Relaxed structures from a DFT study of SiI3 adsorbed on Si-terminated CoSi2(111)

They can include metastable forms and reference structures, such as a clean host or a free molecule. Learned potentials proposed many of the starting structures, and made any amorphous part.

A slab (Co36I3Si73), relaxed in rev-vdW-DF2 with the first 54 atoms held:
112
Lattice="11.3475 0 0 -5.6737 9.8272 0 0 0 27.5" pbc="T T F"
Si 0 2.184 6
Si 3.783 2.184 6
Si 7.565 2.184 6
Si -1.891 5.46 6
Si 1.891 5.46 6
Si 5.674 5.46 6
Si -3.782 8.735 6
Si 0 8.735 6
Si 3.783 8.735 6
Co 1.891 1.092 6.772
Co 5.674 1.092 6.772
Co 9.456 1.092 6.772
Co 0 4.368 6.772
Co 3.783 4.368 6.772
Co 7.565 4.368 6.772
Co -1.891 7.643 6.772
Co 1.891 7.643 6.772
Co 5.674 7.643 6.772
Si 0 0 7.544
Si 3.783 0 7.544
Si 7.565 0 7.544
Si -1.891 3.276 7.544
Si 1.891 3.276 7.544
Si 5.674 3.276 7.544
Si -3.783 6.552 7.544
Si 0 6.552 7.544
Si 3.783 6.552 7.544
Si 1.891 1.092 9.088
Si 5.674 1.092 9.088
Si 9.456 1.092 9.088
Si 0 4.368 9.088
Si 3.783 4.368 9.088
Si 7.565 4.368 9.088
Si -1.891 7.643 9.088
Si 1.891 7.643 9.088
Si 5.674 7.643 9.088
Co 0 0 9.861
Co 3.783 0 9.861
Co 7.565 0 9.861
Co -1.891 3.276 9.861
Co 1.891 3.276 9.861
Co 5.674 3.276 9.861
Co -3.783 6.552 9.861
Co 0 6.552 9.861
Co 3.783 6.552 9.861
Si 0 2.184 10.633
Si 3.783 2.184 10.633
Si 7.565 2.184 10.633
Si -1.891 5.46 10.633
Si 1.891 5.46 10.633
Si 5.674 5.46 10.633
Si -3.782 8.735 10.633
Si 0 8.735 10.633
Si 3.783 8.735 10.633
Si 3.813 0.003 12.195
Si -1.863 3.262 12.186
Si 1.922 3.26 12.189
Si 5.701 3.264 12.189
Si 0.039 6.525 12.195
Si 3.805 6.533 12.189
Si 7.574 6.529 12.194
Si -5.644 9.81 12.186
Si 1.917 9.81 12.186
Co 0.025 2.165 12.929
Co 7.594 2.171 12.928
Co -1.871 5.447 12.929
Co -3.752 8.724 12.928
Co 0.026 8.715 12.929
Co 3.805 8.722 12.929
Co 3.811 2.196 12.963
Co 1.934 5.43 12.965
Co 5.673 5.435 12.964
Si 1.913 1.086 13.704
Si 5.698 1.082 13.688
Si 9.476 1.081 13.7
Si 0.018 4.352 13.688
Si 7.578 4.354 13.705
Si -1.871 7.632 13.701
Si 1.917 7.628 13.705
Si 5.692 7.634 13.688
Si 3.801 4.357 13.804
Si -0.003 2.162 15.234
Si 7.601 2.163 15.233
Si -1.885 5.45 15.24
Si -3.76 8.734 15.239
Si 0.022 8.718 15.24
Si 3.8 8.748 15.235
Si 3.806 2.191 15.283
Si 1.916 5.437 15.283
Si 5.672 5.449 15.284
Co 1.909 1.094 16.006
Co 5.693 1.077 15.976
Co 9.47 1.084 16.015
Co 0.006 4.359 15.976
Co 7.568 4.358 16.006
Co -1.876 7.635 16.008
Co 1.914 7.627 16.008
Co 5.693 7.643 15.976
Co 3.794 4.361 16.285
Si 1.827 3.229 16.687
Si 5.755 3.224 16.689
Si -1.887 3.271 16.689
Si -3.766 6.548 16.672
Si 0.004 6.551 16.674
Si 3.801 6.631 16.69
Si -5.658 9.824 16.688
Si -1.882 9.815 16.672
Si 1.902 9.817 16.69
Si 3.781 4.364 18.506
I 5.312 2.706 19.726
I 1.565 3.864 19.708
I 4.442 6.535 19.714

A slab (Co36I3Si73), relaxed in rev-vdW-DF2 with the first 54 atoms held:
112
Lattice="11.3475 0 0 -5.6737 9.8272 0 0 0 27.5" pbc="T T F"
Si 0 2.184 6
Si 3.783 2.184 6
Si 7.565 2.184 6
Si -1.891 5.46 6
Si 1.891 5.46 6
Si 5.674 5.46 6
Si -3.782 8.735 6
Si 0 8.735 6
Si 3.783 8.735 6
Co 1.891 1.092 6.772
Co 5.674 1.092 6.772
Co 9.456 1.092 6.772
Co 0 4.368 6.772
Co 3.783 4.368 6.772
Co 7.565 4.368 6.772
Co -1.891 7.643 6.772
Co 1.891 7.643 6.772
Co 5.674 7.643 6.772
Si 0 0 7.544
Si 3.783 0 7.544
Si 7.565 0 7.544
Si -1.891 3.276 7.544
Si 1.891 3.276 7.544
Si 5.674 3.276 7.544
Si -3.783 6.552 7.544
Si 0 6.552 7.544
Si 3.783 6.552 7.544
Si 1.891 1.092 9.088
Si 5.674 1.092 9.088
Si 9.456 1.092 9.088
Si 0 4.368 9.088
Si 3.783 4.368 9.088
Si 7.565 4.368 9.088
Si -1.891 7.643 9.088
Si 1.891 7.643 9.088
Si 5.674 7.643 9.088
Co 0 0 9.861
Co 3.783 0 9.861
Co 7.565 0 9.861
Co -1.891 3.276 9.861
Co 1.891 3.276 9.861
Co 5.674 3.276 9.861
Co -3.783 6.552 9.861
Co 0 6.552 9.861
Co 3.783 6.552 9.861
Si 0 2.184 10.633
Si 3.783 2.184 10.633
Si 7.565 2.184 10.633
Si -1.891 5.46 10.633
Si 1.891 5.46 10.633
Si 5.674 5.46 10.633
Si -3.782 8.735 10.633
Si 0 8.735 10.633
Si 3.783 8.735 10.633
Si -1.872 3.257 12.183
Si 1.899 3.273 12.193
Si 5.704 3.271 12.192
Si -3.773 6.545 12.177
Si 0.022 6.543 12.178
Si 3.788 6.555 12.185
Si -1.858 9.821 12.185
Si 1.914 9.815 12.19
Si 5.671 9.807 12.187
Co 3.806 2.184 12.929
Co -1.88 5.446 12.908
Co 5.679 5.463 12.944
Co -3.762 8.734 12.909
Co 0.001 2.159 12.953
Co 7.598 2.169 12.956
Co 1.903 5.465 12.963
Co 0.031 8.717 12.951
Co 3.781 8.727 12.996
Si 1.907 1.09 13.691
Si 5.693 1.083 13.704
Si 0.002 4.362 13.69
Si 3.792 4.372 13.71
Si 7.57 4.366 13.694
Si -1.878 7.631 13.674
Si 5.694 7.645 13.702
Si 9.467 1.076 13.777
Si 1.901 7.633 13.781
Si 3.797 2.204 15.227
Si -1.919 5.442 15.182
Si -3.716 8.744 15.186
Si -0.013 8.706 15.246
Si 0.001 2.196 15.251
Si 7.589 2.19 15.259
Si 1.863 5.46 15.266
Si 5.676 5.491 15.252
Si 3.795 8.69 15.294
Co 1.927 1.112 15.999
Co 5.667 1.095 16.015
Co -0.021 4.359 15.997
Co 3.781 4.381 16.024
Co 7.549 4.363 16.01
Co -1.895 7.633 15.984
Co 5.764 7.682 16.058
Co 9.478 1.066 16.159
Co 1.898 7.641 16.171
Si 0.136 0.021 16.598
Si 7.489 0.032 16.588
Si -1.907 3.346 16.671
Si 1.892 3.287 16.666
Si 5.667 3.28 16.678
Si -3.721 6.518 16.675
Si -0.106 6.493 16.679
Si -1.889 9.819 16.673
Si 3.795 6.485 16.776
Si 5.208 7.714 18.192
I 9.691 0.524 18.787
I 1.233 7.343 18.78
I 6.562 7.336 20.23

A slab (Co36I3Si73), relaxed in rev-vdW-DF2 with the first 54 atoms held:
112
Lattice="11.3475 0 0 -5.6737 9.8272 0 0 0 27.5" pbc="T T F"
Si 0 2.184 6
Si 3.783 2.184 6
Si 7.565 2.184 6
Si -1.891 5.46 6
Si 1.891 5.46 6
Si 5.674 5.46 6
Si -3.782 8.735 6
Si 0 8.735 6
Si 3.783 8.735 6
Co 1.891 1.092 6.772
Co 5.674 1.092 6.772
Co 9.456 1.092 6.772
Co 0 4.368 6.772
Co 3.783 4.368 6.772
Co 7.565 4.368 6.772
Co -1.891 7.643 6.772
Co 1.891 7.643 6.772
Co 5.674 7.643 6.772
Si 0 0 7.544
Si 3.783 0 7.544
Si 7.565 0 7.544
Si -1.891 3.276 7.544
Si 1.891 3.276 7.544
Si 5.674 3.276 7.544
Si -3.783 6.552 7.544
Si 0 6.552 7.544
Si 3.783 6.552 7.544
Si 1.891 1.092 9.088
Si 5.674 1.092 9.088
Si 9.456 1.092 9.088
Si 0 4.368 9.088
Si 3.783 4.368 9.088
Si 7.565 4.368 9.088
Si -1.891 7.643 9.088
Si 1.891 7.643 9.088
Si 5.674 7.643 9.088
Co 0 0 9.861
Co 3.783 0 9.861
Co 7.565 0 9.861
Co -1.891 3.276 9.861
Co 1.891 3.276 9.861
Co 5.674 3.276 9.861
Co -3.783 6.552 9.861
Co 0 6.552 9.861
Co 3.783 6.552 9.861
Si 0 2.184 10.633
Si 3.783 2.184 10.633
Si 7.565 2.184 10.633
Si -1.891 5.46 10.633
Si 1.891 5.46 10.633
Si 5.674 5.46 10.633
Si -3.782 8.735 10.633
Si 0 8.735 10.633
Si 3.783 8.735 10.633
Si 0.031 0.003 12.195
Si -1.86 3.259 12.189
Si 1.919 3.264 12.189
Si 5.702 3.262 12.186
Si -3.743 6.524 12.195
Si 0.022 6.532 12.189
Si 3.792 6.529 12.195
Si -1.865 9.81 12.186
Si 1.92 9.81 12.186
Co 3.811 2.171 12.928
Co 7.59 2.165 12.929
Co 5.693 5.447 12.929
Co -3.756 8.715 12.929
Co 0.023 8.722 12.929
Co 3.813 8.724 12.927
Co 0.03 2.196 12.963
Co -1.849 5.429 12.965
Co 1.89 5.435 12.963
Si 1.916 1.081 13.688
Si 5.694 1.08 13.7
Si 9.478 1.085 13.705
Si 3.796 4.354 13.705
Si 7.583 4.352 13.688
Si -1.866 7.628 13.706
Si 1.91 7.634 13.688
Si 5.694 7.632 13.701
Si 0.019 4.357 13.804
Si 3.819 2.163 15.233
Si 7.562 2.162 15.234
Si 5.68 5.449 15.24
Si -3.76 8.718 15.24
Si 0.017 8.748 15.234
Si 3.805 8.734 15.239
Si 0.024 2.191 15.284
Si -1.866 5.436 15.283
Si 1.889 5.449 15.284
Co 1.911 1.077 15.976
Co 5.688 1.083 16.015
Co 9.475 1.093 16.007
Co 3.785 4.357 16.008
Co 7.571 4.359 15.976
Co -1.868 7.626 16.009
Co 1.911 7.642 15.976
Co 5.689 7.635 16.008
Co 0.012 4.361 16.285
Si 1.972 3.223 16.69
Si 9.392 3.228 16.688
Si 5.678 3.271 16.689
Si 3.799 6.548 16.671
Si -3.778 6.551 16.673
Si 0.019 6.631 16.691
Si -5.664 9.815 16.672
Si -1.88 9.816 16.69
Si 1.907 9.824 16.688
Si -0.002 4.363 18.507
I 1.497 2.676 19.727
I -2.225 3.904 19.709
I 0.699 6.519 19.716

A slab (Co36I3Si73), relaxed in rev-vdW-DF2 with the first 54 atoms held:
112
Lattice="11.3475 0 0 -5.6737 9.8272 0 0 0 27.5" pbc="T T F"
Si 0 2.184 6
Si 3.783 2.184 6
Si 7.565 2.184 6
Si -1.891 5.46 6
Si 1.891 5.46 6
Si 5.674 5.46 6
Si -3.782 8.735 6
Si 0 8.735 6
Si 3.783 8.735 6
Co 1.891 1.092 6.772
Co 5.674 1.092 6.772
Co 9.456 1.092 6.772
Co 0 4.368 6.772
Co 3.783 4.368 6.772
Co 7.565 4.368 6.772
Co -1.891 7.643 6.772
Co 1.891 7.643 6.772
Co 5.674 7.643 6.772
Si 0 0 7.544
Si 3.783 0 7.544
Si 7.565 0 7.544
Si -1.891 3.276 7.544
Si 1.891 3.276 7.544
Si 5.674 3.276 7.544
Si -3.783 6.552 7.544
Si 0 6.552 7.544
Si 3.783 6.552 7.544
Si 1.891 1.092 9.088
Si 5.674 1.092 9.088
Si 9.456 1.092 9.088
Si 0 4.368 9.088
Si 3.783 4.368 9.088
Si 7.565 4.368 9.088
Si -1.891 7.643 9.088
Si 1.891 7.643 9.088
Si 5.674 7.643 9.088
Co 0 0 9.861
Co 3.783 0 9.861
Co 7.565 0 9.861
Co -1.891 3.276 9.861
Co 1.891 3.276 9.861
Co 5.674 3.276 9.861
Co -3.783 6.552 9.861
Co 0 6.552 9.861
Co 3.783 6.552 9.861
Si 0 2.184 10.633
Si 3.783 2.184 10.633
Si 7.565 2.184 10.633
Si -1.891 5.46 10.633
Si 1.891 5.46 10.633
Si 5.674 5.46 10.633
Si -3.782 8.735 10.633
Si 0 8.735 10.633
Si 3.783 8.735 10.633
Si 1.904 3.247 12.195
Si -1.862 3.257 12.189
Si 5.717 3.254 12.195
Si -3.756 6.534 12.186
Si 0.03 6.535 12.186
Si 3.807 6.555 12.195
Si -5.649 9.809 12.189
Si -1.864 9.813 12.186
Si 1.919 9.817 12.189
Co 3.813 2.171 12.929
Co -1.862 5.447 12.929
Co 1.917 5.439 12.927
Co 5.695 5.448 12.929
Co -3.757 8.716 12.928
Co 0.023 8.721 12.929
Co 0.004 2.152 12.963
Co 7.612 2.161 12.965
Co 3.803 8.748 12.964
Si 1.912 1.076 13.688
Si 5.7 1.077 13.705
Si 0.017 4.351 13.704
Si 3.803 4.355 13.701
Si 7.588 4.359 13.688
Si -1.871 7.631 13.7
Si 1.909 7.632 13.689
Si 5.693 7.638 13.704
Si 9.475 1.081 13.805
Si 3.809 2.173 15.239
Si 1.904 5.441 15.239
Si -1.873 5.472 15.235
Si 5.686 5.458 15.24
Si -3.746 8.714 15.233
Si -0.002 8.713 15.235
Si 0.006 2.16 15.284
Si 7.598 2.173 15.284
Si 3.791 8.742 15.284
Co 1.914 1.082 15.976
Co 5.7 1.08 16.008
Co 0.009 4.351 16.006
Co 3.798 4.358 16.008
Co 7.576 4.366 15.977
Co -1.876 7.635 16.016
Co 1.902 7.626 15.977
Co 5.685 7.645 16.006
Co 9.468 1.085 16.287
Si 1.907 3.273 16.672
Si 5.677 3.272 16.673
Si -1.882 3.355 16.688
Si 0.011 6.539 16.688
Si 3.794 6.538 16.671
Si -3.776 6.55 16.689
Si -5.587 9.782 16.689
Si -1.877 9.823 16.69
Si 1.831 9.77 16.69
Si 9.459 1.096 18.507
I 0.305 0.571 19.731
I 8.809 3.273 19.711
I 2.213 9.286 19.715

A slab (Co36I3Si73), relaxed in rev-vdW-DF2 with the first 54 atoms held:
112
Lattice="11.3475 0 0 -5.6737 9.8272 0 0 0 27.5" pbc="T T F"
Si 0 2.184 6
Si 3.783 2.184 6
Si 7.565 2.184 6
Si -1.891 5.46 6
Si 1.891 5.46 6
Si 5.674 5.46 6
Si -3.782 8.735 6
Si 0 8.735 6
Si 3.783 8.735 6
Co 1.891 1.092 6.772
Co 5.674 1.092 6.772
Co 9.456 1.092 6.772
Co 0 4.368 6.772
Co 3.783 4.368 6.772
Co 7.565 4.368 6.772
Co -1.891 7.643 6.772
Co 1.891 7.643 6.772
Co 5.674 7.643 6.772
Si 0 0 7.544
Si 3.783 0 7.544
Si 7.565 0 7.544
Si -1.891 3.276 7.544
Si 1.891 3.276 7.544
Si 5.674 3.276 7.544
Si -3.783 6.552 7.544
Si 0 6.552 7.544
Si 3.783 6.552 7.544
Si 1.891 1.092 9.088
Si 5.674 1.092 9.088
Si 9.456 1.092 9.088
Si 0 4.368 9.088
Si 3.783 4.368 9.088
Si 7.565 4.368 9.088
Si -1.891 7.643 9.088
Si 1.891 7.643 9.088
Si 5.674 7.643 9.088
Co 0 0 9.861
Co 3.783 0 9.861
Co 7.565 0 9.861
Co -1.891 3.276 9.861
Co 1.891 3.276 9.861
Co 5.674 3.276 9.861
Co -3.783 6.552 9.861
Co 0 6.552 9.861
Co 3.783 6.552 9.861
Si 0 2.184 10.633
Si 3.783 2.184 10.633
Si 7.565 2.184 10.633
Si -1.891 5.46 10.633
Si 1.891 5.46 10.633
Si 5.674 5.46 10.633
Si -3.782 8.735 10.633
Si 0 8.735 10.633
Si 3.783 8.735 10.633
Si -1.859 3.256 12.192
Si 1.926 3.257 12.193
Si 5.707 3.257 12.188
Si -3.752 6.532 12.193
Si 0.033 6.533 12.191
Si 3.817 6.531 12.193
Si -5.643 9.809 12.179
Si -1.859 9.811 12.193
Si 1.924 9.809 12.192
Co 0.031 2.169 12.947
Co 3.82 2.172 12.932
Co 7.588 2.171 12.93
Co -1.863 5.442 12.943
Co 1.921 5.442 12.944
Co 5.703 5.433 12.932
Co -3.753 8.719 12.946
Co 0.029 8.719 12.943
Co 3.811 8.716 12.947
Si 1.92 1.081 13.687
Si 5.699 1.079 13.716
Si 9.476 1.08 13.686
Si 0.023 4.355 13.704
Si 3.807 4.354 13.719
Si 7.589 4.353 13.716
Si -1.867 7.629 13.701
Si 1.914 7.63 13.704
Si 5.698 7.624 13.687
Si 3.819 2.177 15.245
Si 7.578 2.176 15.245
Si 5.698 5.432 15.245
Si 0.024 2.169 15.274
Si -1.871 5.442 15.261
Si 1.921 5.442 15.263
Si -3.759 8.722 15.274
Si 0.025 8.726 15.261
Si 3.808 8.722 15.275
Co 1.928 1.088 15.968
Co 5.697 1.084 16.028
Co 9.465 1.087 15.966
Co 0.022 4.356 16.005
Co 3.809 4.352 16.032
Co 7.584 4.352 16.028
Co -1.868 7.63 15.999
Co 1.912 7.629 16.005
Co 5.696 7.614 15.968
Si -1.878 3.257 16.679
Si 1.913 3.258 16.678
Si 5.691 3.266 16.721
Si -3.774 6.542 16.677
Si 0.016 6.542 16.678
Si 3.809 6.542 16.679
Si -5.655 9.817 16.688
Si -1.878 9.825 16.676
Si 1.913 9.825 16.679
Si -5.648 9.813 19.046
I 0.029 2.3 19.966
I -3.641 8.655 19.96
I 3.697 8.653 19.967
